Relaxed structures: I4/mmm Mn2Au(110) on Cmcm BaPd(010)

2 cells of Mn2Au(110) on 2 of BaPd(010), with [1-10] along [001]; the film is strained by +4.0% and −1.4% in the plane and −1.4% along its normal. The learned potential PET-MAD placed the film on the substrate, for up to three pairs of terminations. DFT then relaxed up to 6 Å on each side of the interface, with the rest of the substrate held and the rest of the film rigid, and the same atoms of each slab alone.

The interface (10 Au, 8 Ba, 20 Mn and 8 Pd atoms), relaxed in r2SCAN+rVV10:
46
Lattice="0 4.611 0 -8.7894 0 0 0 0 34.56" pbc="T T F"
Ba -6.592 1.16 6.804
Ba -2.197 1.16 6.804
Pd -4.398 3.467 7.784
Pd -0.003 3.467 7.784
Pd -8.786 1.16 9.284
Pd -4.391 1.16 9.284
Ba -6.594 3.462 10.123
Ba -2.2 3.462 10.123
Ba -0.002 1.166 12.647
Ba -4.381 1.152 12.669
Pd -2.173 3.869 13.598
Pd -6.598 3.942 13.679
Ba -4.378 2.819 15.745
Ba -8.751 2.792 15.752
Pd -2.164 0.316 16.284
Pd -6.543 0.568 16.259
Mn -7.615 1.585 18.647
Mn -1.873 1.65 18.59
Mn -6.267 3.911 18.592
Au -4.77 1.589 18.653
Mn -3.221 3.974 18.654
Au -0.373 3.973 18.663
Mn -6.255 1.633 20.949
Mn -3.264 1.633 20.921
Au -0.37 1.623 20.923
Mn -7.659 3.935 20.925
Au -4.766 3.944 20.928
Mn -1.859 3.935 20.953
Mn -7.671 1.634 23.249
Au -4.759 1.634 23.249
Mn -1.847 1.634 23.249
Mn -6.242 3.939 23.249
Mn -3.277 3.939 23.249
Au -0.365 3.939 23.249
Mn -6.242 1.634 25.553
Mn -3.277 1.634 25.553
Au -0.365 1.634 25.553
Mn -7.671 3.939 25.553
Au -4.759 3.939 25.553
Mn -1.847 3.939 25.553
Mn -7.671 1.634 27.858
Au -4.759 1.634 27.858
Mn -1.847 1.634 27.858
Mn -6.242 3.939 27.858
Mn -3.277 3.939 27.858
Au -0.365 3.939 27.858

The strained slab of I4/mmm Mn2Au(110) alone (10 Au and 20 Mn atoms), relaxed in r2SCAN+rVV10:
30
Lattice="0 4.611 0 -8.7894 0 0 0 0 22.4" pbc="T T F"
Mn -7.606 1.653 6.588
Au -4.693 1.653 6.601
Mn -1.78 1.653 6.588
Mn -6.175 3.958 6.588
Mn -3.211 3.958 6.588
Au -0.298 3.958 6.601
Mn -6.187 1.653 8.881
Mn -3.199 1.653 8.881
Au -0.298 1.653 8.907
Mn -7.594 3.958 8.881
Au -4.693 3.958 8.907
Mn -1.793 3.958 8.881
Mn -7.605 1.653 11.2
Au -4.693 1.653 11.2
Mn -1.781 1.653 11.2
Mn -6.176 3.958 11.2
Mn -3.21 3.958 11.2
Au -0.298 3.958 11.2
Mn -6.176 1.653 13.504
Mn -3.21 1.653 13.504
Au -0.298 1.653 13.504
Mn -7.605 3.958 13.504
Au -4.693 3.958 13.504
Mn -1.781 3.958 13.504
Mn -7.605 1.653 15.809
Au -4.693 1.653 15.809
Mn -1.781 1.653 15.809
Mn -6.176 3.958 15.809
Mn -3.21 3.958 15.809
Au -0.298 3.958 15.809
